Relaxed crystal structures

Ca2MgO3 (P63/mmc), relaxed in r2SCAN:
{"group": "P6_3/mmc", "cell": {"a": 3.193, "c": 16.544}, "sites": [["Ca", "4f", "1/3", "2/3", 0.6598], ["Mg", "2a", 0, 0, 0], ["O", "2c", "1/3", "2/3", 0.25], ["O", "4f", "1/3", "2/3", 0.0712]]}

Ca2MgO3 (Immm), relaxed in r2SCAN:
{"group": "Immm", "cell": {"a": 3.244, "b": 3.809, "c": 12.558}, "sites": [["Mg", "2a", 0, 0, 0], ["Ca", "4i", 0, 0, 0.3444], ["O", "4i", 0, 0, 0.1618], ["O", "2d", 0.5, 0, 0.5]]}

Ca2MgO3 (Cmcm), no spin, relaxed in r2SCAN:
{"group": "Cmcm", "cell": {"a": 4.664, "b": 4.674, "c": 13.754}, "sites": [["Ca", "8f", 0, 0.2494, 0.0876], ["Mg", "4c", 0, 0.7397, 0.25], ["O", "4c", 0, 0.2623, 0.25], ["O", "8f", 0, 0.2498, 0.5932]]}

Ca2MgO3 (Imm2), relaxed in r2SCAN:
{"group": "Imm2", "cell": {"a": 175.94, "b": 3.338, "c": 3.359}, "sites": [["Mg", "2a", 0, 0, 0.03], ["Mg", "4c", 0.011, 0.5, 0.53], ["Mg", "4c", 0.022, 0, 0.03], ["Mg", "4c", 0.033, 0.5, 0.5301], ["Mg", "4c", 0.044, 0, 0.0298], ["Mg", "4c", 0.055, 0.5, 0.5297], ["Mg", "4c", 0.0662, 0, 0.0218], ["Ca", "4c", 0.0786, 0.5, 0.4716], ["Ca", "4c", 0.0923, 0, -0.0317], ["Ca", "4c", 0.106, 0.5, 0.468], ["Ca", "4c", 0.1197, 0, -0.032], ["Ca", "4c", 0.1334, 0.5, 0.468], ["Ca", "4c", 0.1471, 0, -0.0319], ["Ca", "4c", 0.1609, 0.5, 0.4681], ["Ca", "4c", 0.1746, 0, -0.0319], ["Ca", "4c", 0.1883, 0.5, 0.4681], ["Ca", "4c", 0.202, 0, -0.0318], ["Ca", "4c", 0.2157, 0.5, 0.4682], ["Ca", "4c", 0.2294, 0, -0.0318], ["Ca", "4c", 0.2431, 0.5, 0.4682], ["O", "2b", 0, 0.5, 0.3915], ["O", "4c", 0.011, 0, 0.8915], ["O", "4c", 0.022, 0.5, 0.3914], ["O", "4c", 0.033, 0, 0.8915], ["O", "4c", 0.044, 0.5, 0.3914], ["O", "4c", 0.0551, 0, 0.8926], ["O", "4c", 0.066, 0.5, 0.3954], ["O", "4c", 0.0783, 0, -0.0338], ["O", "4c", 0.0923, 0.5, 0.4677], ["O", "4c", 0.106, 0, -0.0321], ["O", "4c", 0.1197, 0.5, 0.468], ["O", "4c", 0.1334, 0, -0.032], ["O", "4c", 0.1471, 0.5, 0.4681], ["O", "4c", 0.1609, 0, -0.0319], ["O", "4c", 0.1746, 0.5, 0.4681], ["O", "4c", 0.1883, 0, -0.0319], ["O", "4c", 0.202, 0.5, 0.4681], ["O", "4c", 0.2157, 0, -0.0319], ["O", "4c", 0.2294, 0.5, 0.4682], ["O", "4c", 0.2431, 0, -0.0318]]}

Ca2MgO3 (Cmc21), relaxed in r2SCAN:
{"group": "Cmc2_1", "cell": {"a": 3.345, "b": 116.906, "c": 4.768}, "sites": [["Mg", "4a", 0, 0.0083, 0.0393], ["Mg", "4a", 0.5, 0.0166, 0.5392], ["Mg", "4a", 0.5, 0.0331, 0.0396], ["Mg", "4a", 0, 0.0416, 0.5382], ["Mg", "4a", 0, 0.0578, 0.04], ["Mg", "4a", 0.5, 0.0681, 0.5267], ["Ca", "4a", 0, 0.0826, 0.0042], ["Ca", "4a", 0.5, 0.0967, 0.504], ["Ca", "4a", 0, 0.1115, 0.0039], ["Ca", "4a", 0.5, 0.126, 0.5039], ["Ca", "4a", 0, 0.1406, 0.0039], ["Ca", "4a", 0.5, 0.1552, 0.5039], ["Ca", "4a", 0, 0.1698, 0.0039], ["Ca", "4a", 0.5, 0.1844, 0.5039], ["Ca", "4a", 0, 0.199, 0.0039], ["Ca", "4a", 0.5, 0.2135, 0.5039], ["Ca", "4a", 0, 0.2281, 0.0039], ["Ca", "4a", 0.5, 0.2427, 0.5039], ["O", "4a", 0, 0.0083, 0.4604], ["O", "4a", 0.5, 0.0166, 0.9604], ["O", "4a", 0.5, 0.0332, 0.4605], ["O", "4a", 0, 0.0414, 0.9606], ["O", "4a", 0, 0.0581, 0.4625], ["O", "4a", 0.5, 0.0677, 0.9729], ["O", "4a", 0, 0.0823, 0.5042], ["O", "4a", 0.5, 0.0969, 0.004], ["O", "4a", 0, 0.1115, 0.5039], ["O", "4a", 0.5, 0.1261, 0.0039], ["O", "4a", 0, 0.1406, 0.5039], ["O", "4a", 0.5, 0.1552, 0.0039], ["O", "4a", 0, 0.1698, 0.5039], ["O", "4a", 0.5, 0.1844, 0.0039], ["O", "4a", 0, 0.199, 0.5039], ["O", "4a", 0.5, 0.2135, 0.0039], ["O", "4a", 0, 0.2281, 0.5039], ["O", "4a", 0.5, 0.2427, 0.0039]]}

Ca2MgO3 (P2/m), relaxed in r2SCAN:
{"group": "P2/m", "cell": {"a": 5.946, "b": 3.394, "c": 39.088, "beta": 89.69}, "sites": [["Mg", "2m", 0.1599, 0, 0.0264], ["Mg", "2n", 0.6715, 0.5, 0.0282], ["O", "2m", 0.8336, 0, 0.0266], ["O", "2n", 0.3328, 0.5, 0.0277], ["Mg", "2m", 0.8123, 0, 0.0901], ["Mg", "2n", 0.3402, 0.5, 0.0787], ["O", "2m", 0.1636, 0, 0.0834], ["O", "2n", 0.6619, 0.5, 0.0816], ["Mg", "2m", 0.178, 0, 0.132], ["O", "2m", 0.8727, 0, 0.1486], ["O", "2n", 0.318, 0.5, 0.1479], ["Ca", "2m", 0.5389, 0, 0.1793], ["Ca", "2n", 0.0036, 0.5, 0.1853], ["O", "2m", 0.1773, 0, 0.2184], ["O", "2n", 0.6745, 0.5, 0.2172], ["Ca", "2m", 0.8416, 0, 0.2539], ["Ca", "2n", 0.3442, 0.5, 0.2522], ["O", "2m", 0.5091, 0, 0.2884], ["O", "2n", 0.0063, 0.5, 0.2883], ["Ca", "2m", 0.174, 0, 0.3234], ["Ca", "2n", 0.6724, 0.5, 0.3238], ["O", "2m", 0.8387, 0, 0.3589], ["O", "2n", 0.3384, 0.5, 0.3589], ["Ca", "2m", 0.5038, 0, 0.3942], ["Ca", "2n", 0.004, 0.5, 0.3941], ["O", "2m", 0.1694, 0, 0.4295], ["O", "2n", 0.6692, 0.5, 0.4294], ["Ca", "2m", 0.8347, 0, 0.4647], ["Ca", "2n", 0.3346, 0.5, 0.4647], ["O", "1g", 0.5, 0, 0.5], ["O", "1f", 0, 0.5, 0.5]]}

Ca2MgO3 (Pmn21), relaxed in r2SCAN:
{"group": "Pmn2_1", "cell": {"a": 3.377, "b": 58.243, "c": 4.788}, "sites": [["Mg", "2a", 0, 0.0081, 0.0393], ["Mg", "2a", 0, 0.0414, 0.5393], ["Mg", "2a", 0.5, 0.0576, 0.0391], ["Mg", "2a", 0.5, 0.091, 0.5396], ["Mg", "2a", 0, 0.1073, 0.0377], ["Mg", "2a", 0, 0.1407, 0.54], ["Ca", "2a", 0.5, 0.1641, 0.0082], ["Ca", "2a", 0, 0.194, 0.5042], ["Ca", "2a", 0.5, 0.223, 0.004], ["Ca", "2a", 0, 0.2522, 0.504], ["Ca", "2a", 0.5, 0.2814, 0.004], ["Ca", "2a", 0, 0.3105, 0.504], ["Ca", "2a", 0.5, 0.3397, 0.004], ["Ca", "2a", 0, 0.3688, 0.504], ["Ca", "2a", 0.5, 0.398, 0.004], ["Ca", "2a", 0, 0.4271, 0.504], ["Ca", "2a", 0.5, 0.4563, 0.004], ["Ca", "2a", 0, 0.4854, 0.504], ["O", "2a", 0, 0.0082, 0.4588], ["O", "2a", 0, 0.0413, 0.9587], ["O", "2a", 0.5, 0.0578, 0.4588], ["O", "2a", 0.5, 0.0907, 0.9586], ["O", "2a", 0, 0.1077, 0.4587], ["O", "2a", 0, 0.1398, 0.9581], ["O", "2a", 0.5, 0.1625, 0.499], ["O", "2a", 0, 0.1948, 0.0039], ["O", "2a", 0.5, 0.2226, 0.5039], ["O", "2a", 0, 0.2524, 0.0039], ["O", "2a", 0.5, 0.2812, 0.504], ["O", "2a", 0, 0.3106, 0.004], ["O", "2a", 0.5, 0.3396, 0.504], ["O", "2a", 0, 0.3688, 0.004], ["O", "2a", 0.5, 0.398, 0.504], ["O", "2a", 0, 0.4271, 0.004], ["O", "2a", 0.5, 0.4563, 0.504], ["O", "2a", 0, 0.4854, 0.004]]}

Ca2MgO3 (P21/m), relaxed in r2SCAN:
{"group": "P2_1/m", "cell": {"a": 5.672, "b": 3.256, "c": 7.984, "beta": 90.02}, "sites": [["Mg", "2e", 0.0787, 0.25, 0.3413], ["Ca", "2e", 0.7545, 0.25, -0.0017], ["Ca", "2e", 0.4139, 0.25, 0.6617], ["O", "2e", 0.4064, 0.25, 0.1737], ["O", "2e", 0.775, 0.25, 0.5071], ["O", "2e", 0.0731, 0.25, 0.8194]]}

Ca2MgO3 (Cmc21), relaxed in r2SCAN:
{"group": "Cmc2_1", "cell": {"a": 3.396, "b": 116.792, "c": 4.777}, "sites": [["Mg", "4a", 0, 0.0082, 0.0393], ["Mg", "4a", 0.5, 0.0164, 0.5393], ["Mg", "4a", 0.5, 0.0328, 0.0395], ["Mg", "4a", 0, 0.0411, 0.5395], ["Mg", "4a", 0, 0.0572, 0.04], ["Mg", "4a", 0.5, 0.0662, 0.5365], ["Ca", "4a", 0.5, 0.084, 0.0106], ["Ca", "4a", 0, 0.0971, 0.5076], ["Ca", "4a", 0.5, 0.1122, 0.0071], ["Ca", "4a", 0, 0.1265, 0.5071], ["Ca", "4a", 0.5, 0.1411, 0.0071], ["Ca", "4a", 0, 0.1556, 0.5071], ["Ca", "4a", 0.5, 0.1701, 0.0071], ["Ca", "4a", 0, 0.1846, 0.5071], ["Ca", "4a", 0.5, 0.1992, 0.0071], ["Ca", "4a", 0, 0.2137, 0.5071], ["Ca", "4a", 0.5, 0.2282, 0.0071], ["Ca", "4a", 0, 0.2427, 0.5071], ["O", "4a", 0, 0.0083, 0.4604], ["O", "4a", 0.5, 0.0163, 0.9604], ["O", "4a", 0.5, 0.033, 0.4605], ["O", "4a", 0, 0.0408, 0.9604], ["O", "4a", 0, 0.0578, 0.4609], ["O", "4a", 0.5, 0.0652, 0.9627], ["O", "4a", 0.5, 0.0835, 0.503], ["O", "4a", 0, 0.0974, 0.0067], ["O", "4a", 0.5, 0.1121, 0.5071], ["O", "4a", 0, 0.1265, 0.0071], ["O", "4a", 0.5, 0.1411, 0.5071], ["O", "4a", 0, 0.1556, 0.0071], ["O", "4a", 0.5, 0.1701, 0.5071], ["O", "4a", 0, 0.1846, 0.0071], ["O", "4a", 0.5, 0.1992, 0.5071], ["O", "4a", 0, 0.2137, 0.0071], ["O", "4a", 0.5, 0.2282, 0.5071], ["O", "4a", 0, 0.2427, 0.0071]]}

Ca2MgO3 (Pmn21), relaxed in r2SCAN:
{"group": "Pmn2_1", "cell": {"a": 3.375, "b": 38.906, "c": 4.786}, "sites": [["Ca", "2a", 0, 0.0218, -0.0002], ["Ca", "2a", 0, 0.1091, -0.0002], ["Ca", "2a", 0, 0.1964, -0.0002], ["Ca", "2a", 0, 0.2835, 0.0001], ["Ca", "2a", 0, 0.6717, 0.0041], ["Ca", "2a", 0, 0.7598, -0.0002], ["Ca", "2a", 0, 0.8472, -0.0002], ["Ca", "2a", 0, 0.9345, -0.0002], ["Mg", "2a", 0, 0.3634, 0.0359], ["Mg", "2a", 0, 0.4135, 0.5335], ["Mg", "2a", 0, 0.5121, 0.035], ["Mg", "2a", 0, 0.5622, 0.5354], ["O", "2a", 0, 0.0218, 0.4998], ["O", "2a", 0, 0.109, 0.4998], ["O", "2a", 0, 0.1961, 0.4998], ["O", "2a", 0, 0.2825, 0.4997], ["O", "2a", 0, 0.3647, 0.4541], ["O", "2a", 0, 0.4127, 0.9547], ["O", "2a", 0, 0.5125, 0.4548], ["O", "2a", 0, 0.5617, 0.9546], ["O", "2a", 0, 0.6693, 0.4949], ["O", "2a", 0, 0.7592, 0.4998], ["O", "2a", 0, 0.847, 0.4998], ["O", "2a", 0, 0.9345, 0.4998]]}
